Relaxed crystal structures

NbVCN (R3m), relaxed in r2SCAN:
{"group": "R3m", "cell": {"a": 3.051, "c": 14.869}, "sites": [["Nb", "3a", 0, 0, 0], ["V", "3a", 0, 0, 0.4871], ["C", "3a", 0, 0, 0.7523], ["N", "3a", 0, 0, 0.2437]]}

TaNbCN (R3m), relaxed in r2SCAN:
{"group": "R3m", "cell": {"a": 3.144, "c": 15.471}, "sites": [["Nb", "3a", 0, 0, 0], ["Ta", "3a", 0, 0, 0.4865], ["C", "3a", 0, 0, 0.7445], ["N", "3a", 0, 0, 0.2396]]}

TiMoCN (R3m), relaxed in r2SCAN:
{"group": "R3m", "cell": {"a": 3.032, "c": 15.067}, "sites": [["Mo", "3a", 0, 0, 0], ["Ti", "3a", 0, 0, 0.4908], ["C", "3a", 0, 0, 0.7464], ["N", "3a", 0, 0, 0.2402]]}

TaNbCN (R3m), relaxed in r2SCAN:
{"group": "R3m", "cell": {"a": 3.069, "c": 16.301}, "sites": [["Nb", "3a", 0, 0, 0], ["Ta", "3a", 0, 0, 0.8237], ["C", "3a", 0, 0, 0.4123], ["N", "3a", 0, 0, 0.2395]]}

TaNbCN (R3m), no spin, relaxed in r2SCAN:
{"group": "R3m", "cell": {"a": 3.06, "c": 16.363}, "sites": [["Ta", "3a", 0, 0, 0], ["Nb", "3a", 0, 0, 0.8239], ["C", "3a", 0, 0, 0.411], ["N", "3a", 0, 0, 0.2438]]}

MoCrCN (R3m), relaxed in r2SCAN:
{"group": "R3m", "cell": {"a": 2.906, "c": 15.704}, "sites": [["Mo", "3a", 0, 0, 0], ["Cr", "3a", 0, 0, 0.8297], ["C", "3a", 0, 0, 0.4173], ["N", "3a", 0, 0, 0.2465]]}

Nb2CN (R3m), relaxed in r2SCAN:
{"group": "R3m", "cell": {"a": 3.074, "c": 16.303}, "sites": [["Nb", "3a", 0, 0, 0], ["Nb", "3a", 0, 0, 0.8238], ["C", "3a", 0, 0, 0.4115], ["N", "3a", 0, 0, 0.2417]]}

V2CN (R3m), relaxed in r2SCAN:
{"group": "R3m", "cell": {"a": 2.851, "c": 14.99}, "sites": [["V", "3a", 0, 0, 0], ["V", "3a", 0, 0, 0.8243], ["C", "3a", 0, 0, 0.4119], ["N", "3a", 0, 0, 0.2426]]}

TaVCN (R3m), relaxed in r2SCAN:
{"group": "R3m", "cell": {"a": 3.053, "c": 14.852}, "sites": [["Ta", "3a", 0, 0, 0], ["V", "3a", 0, 0, 0.4864], ["C", "3a", 0, 0, 0.7508], ["N", "3a", 0, 0, 0.2456]]}

Ta2CN (R3m), relaxed in r2SCAN:
{"group": "R3m", "cell": {"a": 3.053, "c": 16.357}, "sites": [["Ta", "3a", 0, 0, 0], ["Ta", "3a", 0, 0, 0.8239], ["C", "3a", 0, 0, 0.4118], ["N", "3a", 0, 0, 0.2418]]}
